Relaxed surfaces of V3O7 (Cc)

Miller indices refer to the conventional cell with roughly a = 16.4 Å, b = 4.6 Å, c = 5.3 Å, beta = 90.6°. A slab's termination, or an adsorbate's site, needn't be the most stable one. Unless it was free, the lattice is the bulk crystal's, which may come from another functional.

A (010) slab (56 O and 24 V atoms, net moment 3.9 μB), relaxed in r2SCAN+rVV10 with the first 28 atoms held:
80
Lattice="5.3036 0 0 -0.3486 16.3738 0 0 0 23.2916" pbc="T T F"
O 3.983 0.062 8.591
V 4.475 1.738 9.224
V 2.737 4.195 9.186
V 3.25 14.87 9.201
V 0.773 6.683 9.287
V 1.649 9.925 9.265
V -0.089 12.382 9.302
O 1.156 8.249 9.897
O 0.464 1.299 10.1
O 4.225 3.45 10.057
O 2.627 5.856 10.125
O 5.051 10.615 10.096
O 3.479 12.976 10.089
O 1.948 15.175 10.157
O 4.599 15.175 10.633
O 3.116 1.299 10.69
O 1.574 3.45 10.733
O -0.025 5.856 10.665
O 2.4 10.615 10.695
O 0.827 12.976 10.701
O 3.808 8.249 10.893
V 3.425 6.683 11.503
V 4.3 9.925 11.525
V 2.563 12.382 11.488
V 1.823 1.738 11.567
V 0.086 4.195 11.604
V 0.599 14.87 11.589
O 1.331 0.062 12.199
O 3.173 1.707 5.922
O 4.856 5.563 5.933
O 4.169 8.585 5.942
O 4.542 14.733 5.91
O 1.13 3.303 6.022
O 2.927 11.004 6.037
O 1.347 13.212 6.024
V 3.942 6.976 6.653
V 0.508 14.71 6.841
O 1.369 0.038 6.935
V 1.91 1.771 6.861
O 2.365 6.831 6.912
V 0.075 4.233 6.993
V 2.454 12.336 7.005
V 4.179 9.962 7.125
O 5.152 2.468 7.806
O 3.681 4.544 7.819
O 0.425 9.681 7.768
O 4.242 11.804 7.776
O 2.663 14.063 7.801
O 4.742 7.09 8.183
O 1.034 4.927 8.26
O 3.118 9.429 8.32
O 2.512 2.35 8.383
O 1.552 11.737 8.376
O -0.092 14.107 8.39
O 5.164 2.35 12.407
O 4.204 11.738 12.414
O 2.56 14.107 12.401
O 3.687 4.927 12.531
O 0.466 9.428 12.47
O 2.091 7.089 12.608
O 2.5 2.469 12.984
O 1.03 4.544 12.971
O 3.077 9.681 13.022
O 1.589 11.804 13.014
O 0.011 14.063 12.989
V 1.527 9.961 13.666
V 2.728 4.233 13.797
V -0.197 12.336 13.785
O 4.019 0.038 13.855
V 4.562 1.77 13.93
O 5.02 6.829 13.885
V 3.16 14.71 13.949
V 1.293 6.975 14.14
O 3.782 3.301 14.769
O 1.521 8.585 14.849
O 0.275 11.004 14.753
O 4 13.212 14.766
O 0.523 1.705 14.868
O 2.206 5.563 14.859
O 1.89 14.732 14.88

A (010) slab with H added as an adsorbate (1 H, 56 O and 24 V atoms, net moment 5 μB), relaxed in r2SCAN+rVV10 with the first 27 atoms held:
81
Lattice="5.3036 0 0 -0.3486 16.3738 0 0 0 23.2916" pbc="T T F"
O 3.173 1.707 5.923
O 4.856 5.563 5.934
O 4.169 8.585 5.943
O 4.542 14.733 5.911
O 1.13 3.303 6.022
O 2.927 11.004 6.038
O 1.347 13.212 6.025
V 3.942 6.976 6.654
V 0.508 14.71 6.842
O 1.369 0.038 6.935
V 1.91 1.771 6.862
O 2.365 6.831 6.913
V 0.075 4.233 6.994
V 2.454 12.336 7.006
V 4.179 9.962 7.125
O 5.152 2.468 7.807
O 3.681 4.544 7.819
O 0.425 9.681 7.768
O 4.242 11.804 7.777
O 2.663 14.063 7.801
O 4.742 7.09 8.184
O 1.034 4.927 8.26
O 3.118 9.429 8.321
O 2.512 2.35 8.384
O 1.552 11.737 8.377
O -0.092 14.107 8.39
O 3.983 0.062 8.592
V 4.421 1.688 9.187
V 2.707 4.185 9.168
V 3.318 14.834 9.213
V 0.889 6.611 9.293
V 1.547 9.937 9.263
V -0.163 12.423 9.305
O 1.257 8.198 9.759
O 2.6 5.881 9.982
O 0.448 1.283 10.069
O 4.168 3.451 10.115
O 3.588 13.003 10.096
O 1.966 15.184 10.104
O 5.058 10.661 10.157
O -0.036 5.835 10.64
O 2.414 10.677 10.635
O 3.113 1.286 10.659
O 1.516 3.464 10.665
O 0.94 13.014 10.657
O 4.629 15.205 10.664
O 3.884 8.228 10.829
V 3.658 6.656 11.375
V 1.75 1.667 11.478
V -0.008 4.057 11.478
V 4.072 9.937 11.508
V 0.689 14.905 11.546
V 2.465 12.483 11.561
O 1.359 0.083 12.252
O 2.026 7.033 12.28
O 5.191 2.386 12.424
O 3.614 4.797 12.383
O 0.355 9.451 12.4
O 2.632 14.2 12.409
O 4.164 11.77 12.453
O 2.419 2.468 12.888
O 1.574 11.837 12.939
O 0.103 14.041 12.92
O 2.976 9.631 12.975
O 0.923 4.755 13.052
O 4.746 6.908 13.07
V 1.024 6.635 13.527
V 2.653 4.089 13.598
V 1.36 9.747 13.676
V -0.168 12.344 13.731
O 4.069 0.086 13.971
V 4.633 1.84 14.031
V 3.207 14.767 13.992
O 1.29 8.242 14.535
O 0.317 10.925 14.681
O 3.782 3.255 14.763
O 2.15 5.592 14.813
O 4.1 13.271 14.75
O 0.636 1.78 14.908
O 1.928 14.732 14.908
H 2.747 6.001 15.447

A (010) slab with H added as an adsorbate (1 H, 56 O and 24 V atoms, net moment 5 μB), relaxed in r2SCAN+rVV10 with the first 27 atoms held:
81
Lattice="5.3036 0 0 -0.3486 16.3738 0 0 0 23.2916" pbc="T T F"
O 3.173 1.707 5.923
O 4.856 5.563 5.934
O 4.169 8.585 5.943
O 4.542 14.733 5.911
O 1.13 3.303 6.022
O 2.927 11.004 6.038
O 1.347 13.212 6.025
V 3.942 6.976 6.654
V 0.508 14.71 6.842
O 1.369 0.038 6.935
V 1.91 1.771 6.862
O 2.365 6.831 6.913
V 0.075 4.233 6.994
V 2.454 12.336 7.006
V 4.179 9.962 7.125
O 5.152 2.468 7.807
O 3.681 4.544 7.819
O 0.425 9.681 7.768
O 4.242 11.804 7.777
O 2.663 14.063 7.801
O 4.742 7.09 8.184
O 1.034 4.927 8.26
O 3.118 9.429 8.321
O 2.512 2.35 8.384
O 1.552 11.737 8.377
O -0.092 14.107 8.39
O 3.983 0.062 8.592
V 4.434 1.682 9.197
V 2.703 4.177 9.16
V 3.312 14.837 9.213
V 0.886 6.61 9.307
V 1.542 9.939 9.261
V -0.163 12.431 9.304
O 1.251 8.194 9.764
O 2.585 5.872 9.99
O 0.457 1.289 10.067
O 4.181 3.458 10.101
O 5.068 10.659 10.144
O 3.586 13.015 10.088
O 1.961 15.192 10.101
O 2.418 10.678 10.634
O 3.135 1.295 10.68
O 1.524 3.452 10.661
O -0.036 5.848 10.676
O 0.938 13.018 10.655
O 4.625 15.212 10.665
O 3.877 8.219 10.839
V 3.649 6.644 11.379
V 1.793 1.706 11.525
V -0.011 4.051 11.475
V 4.082 9.937 11.498
V 0.686 14.919 11.546
V 2.461 12.471 11.552
O 1.368 0.096 12.246
O 2.044 7.036 12.315
O 5.171 2.359 12.406
O 3.611 4.791 12.393
O 0.365 9.453 12.378
O 4.17 11.769 12.436
O 2.626 14.2 12.395
O 2.407 2.473 12.917
O 1.581 11.852 12.936
O 0.095 14.054 12.919
O 0.918 4.718 12.992
O 3.013 9.609 12.992
O 4.619 6.975 13.173
V 1.143 6.549 13.597
H 4.274 7.779 13.591
V 2.692 4.208 13.713
V 1.369 9.748 13.672
V -0.17 12.342 13.721
O 4.064 0.073 13.937
V 4.616 1.796 13.979
V 3.202 14.742 13.976
O 1.243 8.296 14.533
O 3.765 3.264 14.72
O 2.303 5.578 14.716
O 0.305 10.936 14.667
O 4.084 13.26 14.74
O 0.6 1.763 14.881
O 1.921 14.725 14.89

A (010) slab with H added as an adsorbate (1 H, 56 O and 24 V atoms, net moment 5 μB), relaxed in r2SCAN+rVV10 with the first 27 atoms held:
81
Lattice="5.3036 0 0 -0.3486 16.3738 0 0 0 23.2916" pbc="T T F"
O 3.173 1.707 5.923
O 4.856 5.563 5.934
O 4.169 8.585 5.943
O 4.542 14.733 5.911
O 1.13 3.303 6.022
O 2.927 11.004 6.038
O 1.347 13.212 6.025
V 3.942 6.976 6.654
V 0.508 14.71 6.842
O 1.369 0.038 6.935
V 1.91 1.771 6.862
O 2.365 6.831 6.913
V 0.075 4.233 6.994
V 2.454 12.336 7.006
V 4.179 9.962 7.125
O 5.152 2.468 7.807
O 3.681 4.544 7.819
O 0.425 9.681 7.768
O 4.242 11.804 7.777
O 2.663 14.063 7.801
O 4.742 7.09 8.184
O 1.034 4.927 8.26
O 3.118 9.429 8.321
O 2.512 2.35 8.384
O 1.552 11.737 8.377
O -0.092 14.107 8.39
O 3.983 0.062 8.592
V 4.436 1.702 9.203
V 2.705 4.183 9.163
V 3.321 14.852 9.198
V 0.913 6.618 9.282
V 1.513 9.95 9.281
V -0.156 12.375 9.305
O 1.249 8.199 9.767
O 2.607 5.884 9.977
O 0.457 1.296 10.068
O 4.183 3.445 10.094
O -0.187 10.673 10.132
O 3.598 12.992 10.1
O 1.976 15.189 10.113
O -0.026 5.834 10.621
O 2.438 10.678 10.635
O 3.132 1.295 10.689
O 1.528 3.455 10.656
O 0.925 13.047 10.697
O 4.625 15.217 10.667
O 3.911 8.224 10.808
V 3.701 6.668 11.369
V 1.798 1.731 11.527
V -0.002 4.08 11.471
V 2.481 12.486 11.5
V 4.027 9.916 11.598
V 0.677 14.938 11.551
O 1.365 0.108 12.236
O 2.06 7.051 12.274
O 5.17 2.38 12.409
O 3.622 4.813 12.388
O 0.369 9.458 12.401
O 4.205 11.789 12.407
O 2.595 14.201 12.407
O 2.418 2.485 12.92
O 0.951 4.726 12.958
O 4.797 6.898 13.032
O 3.032 9.615 12.981
O 1.665 11.793 12.968
O 0.009 14.136 12.99
V 1.083 6.658 13.534
V -0.017 12.353 13.574
V 2.684 4.256 13.708
V 1.317 9.768 13.726
O 4.025 0.103 13.887
V 3.259 14.769 13.936
V 4.581 1.839 13.966
O 1.292 8.232 14.537
O 3.745 3.3 14.728
O 2.266 5.617 14.67
O 0.398 10.862 14.73
O 0.555 1.766 14.883
O 4.17 13.303 14.881
O 2.027 14.68 14.923
H 3.698 12.878 15.605

A (010) slab (56 O and 24 V atoms, net moment 4 μB), relaxed in r2SCAN+rVV10 with the first 27 atoms held:
80
Lattice="5.3036 0 0 -0.3486 16.3738 0 0 0 23.2916" pbc="T T F"
O 3.173 1.707 5.923
O 4.856 5.563 5.934
O 4.169 8.585 5.943
O 4.542 14.733 5.911
O 1.13 3.303 6.022
O 2.927 11.004 6.038
O 1.347 13.212 6.025
V 3.942 6.976 6.654
V 0.508 14.71 6.842
O 1.369 0.038 6.935
V 1.91 1.771 6.862
O 2.365 6.831 6.913
V 0.075 4.233 6.994
V 2.454 12.336 7.006
V 4.179 9.962 7.125
O 5.152 2.468 7.807
O 3.681 4.544 7.819
O 0.425 9.681 7.768
O 4.242 11.804 7.777
O 2.663 14.063 7.801
O 4.742 7.09 8.184
O 1.034 4.927 8.26
O 3.118 9.429 8.321
O 2.512 2.35 8.384
O 1.552 11.737 8.377
O -0.092 14.107 8.39
O 3.983 0.062 8.592
V 4.431 1.688 9.198
V 2.706 4.183 9.163
V 3.316 14.841 9.209
V 0.9 6.61 9.294
V 1.538 9.94 9.263
V -0.165 12.422 9.306
O 1.254 8.195 9.762
O 2.601 5.875 9.991
O 0.451 1.292 10.071
O 4.173 3.451 10.102
O 5.065 10.664 10.149
O 3.589 13.01 10.094
O 1.965 15.193 10.103
O -0.038 5.828 10.632
O 2.416 10.683 10.63
O 3.128 1.293 10.683
O 1.516 3.452 10.657
O 0.939 13.022 10.656
O 4.627 15.213 10.663
O 3.888 8.222 10.826
V 3.687 6.655 11.385
V 1.789 1.709 11.53
V -0.008 4.056 11.473
V 4.066 9.934 11.514
V 2.46 12.48 11.548
V 0.689 14.924 11.543
O 1.364 0.1 12.25
O 2.045 7.042 12.285
O 5.16 2.369 12.411
O 3.612 4.807 12.402
O 0.359 9.462 12.389
O 4.17 11.778 12.441
O 2.628 14.202 12.398
O 2.404 2.486 12.914
O 1.58 11.85 12.94
O 0.099 14.057 12.917
O 0.933 4.728 12.96
O 4.787 6.894 13.046
O 2.985 9.638 12.961
V 1.07 6.63 13.54
V 2.678 4.235 13.718
V 1.355 9.759 13.673
V -0.166 12.35 13.718
O 4.056 0.081 13.937
V 4.592 1.812 13.981
V 3.204 14.748 13.979
O 1.279 8.27 14.52
O 3.735 3.28 14.728
O 2.244 5.602 14.679
O 0.307 10.93 14.669
O 4.094 13.268 14.741
O 0.573 1.786 14.887
O 1.924 14.724 14.893
